Relaxed structures from a DFT study of La on Hf's site in a stack of monoclinic HfO2(010) between W(110) electrodes

They can include metastable forms and reference structures, such as a clean host or a free molecule. Learned potentials proposed many of the starting structures, and made any amorphous part.

A periodic cell (Hf55LaO112W75), relaxed in r2SCAN:
243
Lattice="10.59 0 0 -1.6816 10.0883 0 0.0803 -0.7164 30.0287" pbc="T T T"
W 5.758 4.88 0.008
W 6.145 7.554 0.032
W 5.556 2.245 0.099
W 0.78 6.167 0.052
W 3.331 6.863 0.102
W 3.218 4.235 0.165
W 8.521 5.514 0.152
W 4.108 0.46 2.17
W 6.843 1.139 2.156
W 9.553 1.808 2.157
W 1.664 2.47 2.192
W 4.372 3.153 2.242
W 7.093 3.832 2.241
W 9.819 4.482 2.212
W 7.356 6.523 2.223
W -0.524 7.188 2.226
W 2.187 7.873 2.237
W 4.897 8.552 2.187
W 7.632 9.207 2.182
W -0.262 9.879 2.17
W 1.912 5.161 2.252
W 4.668 5.849 2.271
W 8.078 0.133 4.397
W 0.194 0.808 4.428
W 2.894 1.478 4.435
W 5.615 2.142 4.427
W 8.333 2.817 4.42
W 5.876 4.843 4.446
W 6.138 7.542 4.43
W 8.844 8.203 4.431
W 0.943 8.888 4.439
W 3.671 9.554 4.42
W 0.444 3.487 4.455
W 3.151 4.164 4.482
W 8.59 5.511 4.458
W 0.7 6.194 4.466
W 3.411 6.865 4.46
W 4.119 0.479 6.648
W 6.835 1.142 6.615
W 9.572 1.792 6.638
W 4.933 8.56 6.628
W 1.659 2.493 6.748
W 4.38 3.17 6.686
W 7.11 3.83 6.663
W -0.744 4.518 6.7
W 1.905 5.158 6.706
W 4.665 5.867 6.658
W 7.387 6.512 6.676
W -0.534 7.175 6.704
W 2.182 7.873 6.666
W 7.606 9.193 6.651
W -0.265 9.879 6.675
W 8.355 2.86 8.703
W 3.346 6.894 8.716
W 3.209 4.231 8.844
W 3.669 9.57 8.782
W 8.05 0.162 8.897
W 0.046 0.744 8.854
W 2.962 1.505 8.912
W 5.641 2.129 8.879
W 5.914 4.866 8.87
W 6.109 7.518 8.861
W 0.861 8.916 8.87
W 8.567 5.467 9.025
W 0.635 6.227 8.973
W 8.808 8.179 8.95
W 0.487 3.49 9.107
O 2.309 3.045 10.292
O 0.074 1.875 10.543
O 4.533 4.786 10.535
O 2.592 0.128 10.579
O 5.542 7.528 10.828
O 3.601 9.543 10.794
O 7.931 0.063 10.852
O 5.892 2.373 10.984
Hf 7.292 8.522 11.443
Hf 7.827 3.463 11.53
Hf 3.978 2.948 11.592
Hf 1.957 8.675 11.576
Hf 0.995 0.755 11.946
Hf 0.163 5.735 11.923
Hf 5.432 5.928 12.031
Hf 6.344 0.57 12.095
O 1.851 6.86 12.475
O 2.673 1.775 12.637
O 7.945 1.845 12.683
O 9.229 4.428 12.744
O 7.165 6.861 12.658
O 8.512 9.515 12.854
O 4.012 4.444 13.008
O 6.611 4.412 12.968
O 1.252 4.513 13.091
O 0.564 9.379 13.054
O 5.848 9.412 13.247
O 3.172 9.505 13.171
O 5.167 1.945 13.272
O -0.78 6.875 13.298
O 0.086 1.811 13.426
O 4.443 6.914 13.436
Hf 8.953 0.733 14.127
Hf 2.724 5.793 14.071
Hf 8.11 5.78 14.073
Hf 3.581 0.743 14.198
Hf 0.088 3.528 14.515
Hf -0.74 8.534 14.534
Hf 5.356 3.571 14.601
Hf 4.509 8.59 14.657
O 8.902 2.51 15.127
O 3.624 2.535 15.184
O 2.742 7.527 15.201
O 8.106 7.514 15.162
O 6.806 4.921 15.519
O 2.311 -0.158 15.568
O 10.292 -0.142 15.599
O 1.516 4.927 15.582
O 9.457 4.928 15.585
O 4.158 4.962 15.642
O 4.97 -0.07 15.698
O 7.658 -0.11 15.652
O 0.91 2.515 16.017
O 6.29 2.463 15.992
O 0.141 7.474 15.998
O 5.442 7.522 16.077
Hf 8.034 3.51 16.677
Hf 2.709 3.558 16.712
Hf 7.2 8.569 16.715
Hf 1.881 8.558 16.76
Hf 0.963 0.744 17.114
Hf 0.161 5.758 17.131
Hf 6.314 0.738 17.184
Hf 5.444 5.793 17.161
O 2.687 1.778 17.57
O 8.123 1.769 17.724
O 1.9 6.802 17.8
O 7.215 6.823 17.778
O 9.332 4.368 18.135
O 3.3 9.336 18.125
O 4.032 4.411 18.168
O 6.693 4.412 18.21
O 0.429 9.327 18.178
O 8.46 9.43 18.158
O 1.375 4.38 18.278
O 5.867 9.431 18.281
O 5.565 1.895 18.634
O -0.737 6.778 18.64
O 0.148 1.751 18.684
O 4.574 6.799 18.683
Hf 8.938 0.724 19.302
Hf 8.109 5.747 19.276
Hf 2.807 5.771 19.346
La 3.582 0.783 19.401
Hf 5.41 3.592 19.747
Hf -0.756 8.502 19.749
Hf 0.095 3.499 19.758
Hf 4.563 8.558 19.759
O 8.906 2.483 20.355
O 3.625 2.794 20.375
O 2.779 7.517 20.398
O 8.106 7.474 20.382
O 6.815 4.911 20.746
O 10.27 -0.154 20.848
O 7.658 -0.129 20.766
O 1.5 4.907 20.809
O 2.242 -0.326 20.922
O 9.443 4.876 20.883
O 4.162 5.059 20.949
O 5.078 -0.259 21.021
O 1.004 2.444 21.236
O 0.173 7.403 21.233
O 5.497 7.494 21.231
O 6.244 2.463 21.255
Hf 7.984 3.508 21.882
Hf 7.196 8.547 21.864
Hf 2.714 3.572 21.962
Hf 1.899 8.514 21.96
Hf 1.004 0.682 22.322
Hf 6.264 0.754 22.39
Hf 0.134 5.744 22.368
Hf 5.427 5.816 22.398
O 2.783 1.754 22.907
O 8.05 1.754 22.956
O 1.875 6.835 23.111
O 7.196 6.851 23.074
O 5.824 9.348 23.334
O 9.27 4.337 23.414
O 6.615 4.354 23.367
O 8.521 9.332 23.387
O 1.335 4.363 23.491
O 3.954 4.437 23.497
O 0.548 9.429 23.503
O 3.165 9.436 23.478
O 0.134 1.714 23.825
O 5.368 1.848 23.91
O -0.706 6.801 23.881
O 4.488 6.853 23.883
Hf 8.918 0.612 24.37
Hf 3.584 0.794 24.537
Hf 8.106 5.727 24.463
Hf 2.755 5.79 24.574
Hf -0.003 3.411 24.944
Hf 4.556 8.66 24.916
Hf 5.293 3.581 24.998
Hf -0.634 8.587 25.028
O 7.382 0.129 25.634
O 9.078 2.152 25.641
O 3.471 2.551 25.653
O 6.689 4.993 25.745
O 2.385 -0.107 25.969
O 4.953 -0.025 25.974
O 1.318 4.949 25.957
O 8.628 7.148 25.951
O 3.101 7.405 25.982
O 10.134 -0.415 26.11
O 9.263 4.608 26.144
O 3.965 4.939 26.258
O 5.856 7.594 26.319
O 0.559 7.574 26.424
O 0.851 2.407 26.536
O 6.135 2.672 26.626
Hf 2.454 3.593 27.098
Hf 1.985 8.899 27.173
Hf -0.207 5.947 27.298
Hf 6.425 0.754 27.38
Hf 9.939 1.244 27.378
Hf 7.511 4.088 27.369
Hf 7.51 8.093 27.366
Hf 4.524 6.578 27.494
O 8.25 -0.267 27.922
O 8.225 2.187 27.93
O 4.025 8.731 27.904
O 6.022 5.297 28.278
O 8.546 5.941 28.27
O 4.519 0.849 28.448
O 0.597 4.333 28.365
O 2.343 2.401 28.774
W 8.171 -0.602 29.945
W 3.005 0.699 29.882
W 3.739 8.703 29.894
W 0.329 -0.013 29.984
W 8.38 2.194 29.952
W 0.532 2.701 29.962
W 8.958 7.433 29.965
W 1.028 8.142 29.984

A periodic cell (Hf55LaO112W75), relaxed in HSE06:
243
Lattice="10.59 0 0 -1.6816 10.0883 0 0.0803 -0.7164 30.0287" pbc="T T T"
W 5.762 4.889 0.022
W 6.153 7.554 0.046
W 5.563 2.253 0.111
W 0.791 6.166 0.063
W 3.333 6.867 0.117
W 3.218 4.232 0.181
W 8.526 5.517 0.164
W 4.115 0.461 2.182
W 6.847 1.138 2.157
W 9.56 1.81 2.16
W 1.667 2.47 2.201
W 4.378 3.156 2.244
W 9.822 4.483 2.216
W 7.363 6.525 2.227
W -0.517 7.187 2.233
W 2.195 7.874 2.245
W 4.904 8.551 2.192
W 7.639 9.21 2.188
W -0.254 9.881 2.176
W 7.101 3.834 2.251
W 1.918 5.162 2.256
W 4.675 5.849 2.279
W 8.085 0.134 4.4
W 0.198 0.811 4.428
W 2.901 1.479 4.434
W 5.623 2.142 4.433
W 8.337 2.817 4.416
W 5.881 4.844 4.442
W 6.144 7.544 4.43
W 8.85 8.205 4.43
W 0.948 8.888 4.442
W 3.677 9.557 4.424
W 0.451 3.487 4.455
W 3.159 4.165 4.487
W 8.598 5.511 4.461
W 0.706 6.195 4.466
W 3.416 6.866 4.461
W 4.127 0.476 6.647
W 6.84 1.144 6.613
W 9.578 1.794 6.639
W 4.941 8.563 6.63
W 7.611 9.197 6.648
W 1.664 2.491 6.742
W 4.386 3.169 6.683
W 7.118 3.83 6.665
W -0.738 4.521 6.687
W 1.912 5.154 6.7
W 4.672 5.868 6.654
W 7.391 6.516 6.672
W -0.528 7.174 6.697
W 2.193 7.871 6.662
W -0.259 9.878 6.67
W 8.353 2.861 8.687
W 3.364 6.89 8.7
W 3.213 4.226 8.833
W 3.675 9.569 8.78
W 8.053 0.165 8.902
W 0.052 0.75 8.852
W 2.962 1.504 8.903
W 5.644 2.126 8.874
W 5.913 4.87 8.863
W 0.637 6.226 8.947
W 6.116 7.521 8.855
W 8.813 8.188 8.936
W 0.872 8.921 8.86
W 8.557 5.467 9.002
W 0.497 3.487 9.091
O 2.305 3.037 10.264
O 0.079 1.879 10.521
O 4.527 4.787 10.524
O 2.601 0.129 10.572
O 7.948 0.055 10.849
O 5.562 7.533 10.823
O 3.605 9.518 10.79
O 5.884 2.383 10.979
Hf 7.305 8.511 11.436
Hf 7.81 3.461 11.525
Hf 3.97 2.951 11.579
Hf 1.952 8.682 11.575
Hf 0.995 0.755 11.933
Hf 0.156 5.748 11.918
Hf 5.431 5.932 12.017
Hf 6.345 0.57 12.068
O 1.838 6.867 12.47
O 2.666 1.779 12.629
O 7.933 1.851 12.676
O 9.214 4.446 12.723
O 7.152 6.866 12.669
O 8.51 9.52 12.854
O 4.008 4.446 13.002
O 6.604 4.418 12.96
O 1.235 4.533 13.095
O 0.56 9.392 13.05
O 5.838 9.43 13.244
O 3.169 9.516 13.161
O 5.154 1.949 13.255
O -0.791 6.881 13.294
O 0.073 1.815 13.408
O 4.428 6.917 13.419
Hf 8.949 0.736 14.119
Hf 2.722 5.797 14.067
Hf 8.109 5.785 14.072
Hf 3.581 0.749 14.192
Hf 0.086 3.522 14.513
Hf -0.743 8.538 14.532
Hf 5.351 3.569 14.593
Hf 4.507 8.589 14.647
O 8.908 2.507 15.129
O 3.633 2.53 15.191
O 2.749 7.525 15.202
O 8.116 7.512 15.172
O 6.805 4.913 15.514
O 2.312 -0.161 15.566
O 10.289 -0.145 15.594
O 1.516 4.921 15.582
O 9.456 4.92 15.579
O 4.157 4.954 15.641
O 4.969 -0.078 15.691
O 7.657 -0.117 15.651
O 0.923 2.509 16.002
O 6.297 2.46 15.979
O 0.15 7.475 15.989
O 5.449 7.518 16.062
Hf 8.027 3.508 16.675
Hf 2.704 3.556 16.712
Hf 7.193 8.568 16.714
Hf 1.876 8.557 16.755
Hf 0.961 0.746 17.112
Hf 0.158 5.763 17.128
Hf 6.311 0.741 17.18
Hf 5.439 5.796 17.159
O 2.667 1.787 17.587
O 8.105 1.774 17.732
O 1.885 6.807 17.806
O 7.196 6.828 17.787
O 9.324 4.377 18.133
O 3.294 9.344 18.125
O 4.022 4.414 18.174
O 6.686 4.419 18.207
O 0.424 9.336 18.175
O 8.454 9.437 18.157
O 1.368 4.388 18.275
O 5.86 9.438 18.279
O 5.545 1.897 18.621
O -0.753 6.784 18.629
O 0.126 1.757 18.67
O 4.557 6.802 18.673
Hf 8.935 0.726 19.302
Hf 2.803 5.776 19.347
Hf 8.105 5.75 19.275
La 3.582 0.779 19.394
Hf 5.407 3.585 19.747
Hf -0.76 8.502 19.748
Hf 0.09 3.496 19.756
Hf 4.556 8.557 19.757
O 8.918 2.477 20.368
O 3.657 2.762 20.415
O 2.786 7.516 20.406
O 8.115 7.47 20.392
O 6.815 4.902 20.745
O 10.269 -0.163 20.847
O 7.656 -0.138 20.766
O 1.501 4.898 20.811
O 2.244 -0.324 20.92
O 9.444 4.87 20.883
O 4.16 5.048 20.944
O 5.073 -0.261 21.019
O 1.022 2.437 21.219
O 6.263 2.458 21.245
O 0.183 7.403 21.226
O 5.501 7.49 21.225
Hf 7.983 3.507 21.884
Hf 7.191 8.542 21.866
Hf 2.71 3.566 21.963
Hf 1.893 8.514 21.961
Hf 1.003 0.684 22.323
Hf 6.261 0.756 22.386
Hf 0.133 5.748 22.368
Hf 5.422 5.816 22.397
O 2.757 1.76 22.935
O 8.032 1.758 22.968
O 1.861 6.838 23.12
O 7.181 6.851 23.081
O 5.819 9.355 23.335
O 9.265 4.344 23.419
O 6.61 4.361 23.369
O 8.513 9.34 23.39
O 1.33 4.371 23.493
O 3.95 4.441 23.501
O 0.54 9.432 23.502
O 3.161 9.441 23.481
O 0.107 1.725 23.807
O 5.354 1.849 23.904
O -0.722 6.802 23.876
O 4.475 6.854 23.881
Hf 8.912 0.614 24.37
Hf 3.585 0.792 24.542
Hf 8.097 5.728 24.47
Hf 2.753 5.789 24.578
Hf -0.008 3.41 24.947
Hf 4.553 8.659 24.918
Hf 5.288 3.575 25.005
Hf -0.639 8.576 25.029
O 7.381 0.121 25.64
O 9.09 2.142 25.654
O 3.481 2.547 25.667
O 6.689 4.98 25.753
O 8.616 7.151 25.95
O 2.391 -0.13 25.965
O 4.951 -0.036 25.984
O 1.319 4.936 25.963
O 3.103 7.401 25.988
O 10.136 -0.418 26.119
O 9.261 4.607 26.152
O 3.958 4.937 26.265
O 5.848 7.594 26.332
O 0.551 7.558 26.43
O 0.856 2.405 26.534
O 6.146 2.666 26.627
Hf 2.453 3.587 27.109
Hf 1.982 8.882 27.172
Hf -0.202 5.932 27.318
Hf 6.428 0.749 27.388
Hf 9.94 1.244 27.379
Hf 7.505 4.083 27.385
Hf 7.507 8.097 27.369
Hf 4.523 6.575 27.505
O 8.255 -0.265 27.93
O 8.233 2.187 27.941
O 4.016 8.726 27.914
O 6.031 5.317 28.298
O 8.558 5.943 28.284
O 0.61 4.317 28.378
O 4.537 0.847 28.481
O 2.346 2.395 28.791
W 3.021 0.714 29.898
W 3.734 8.698 29.894
W 8.179 -0.607 29.952
W 0.341 -0.019 29.996
W 8.384 2.196 29.959
W 0.547 2.717 29.967
W 8.962 7.426 29.979
W 1.033 8.153 29.999
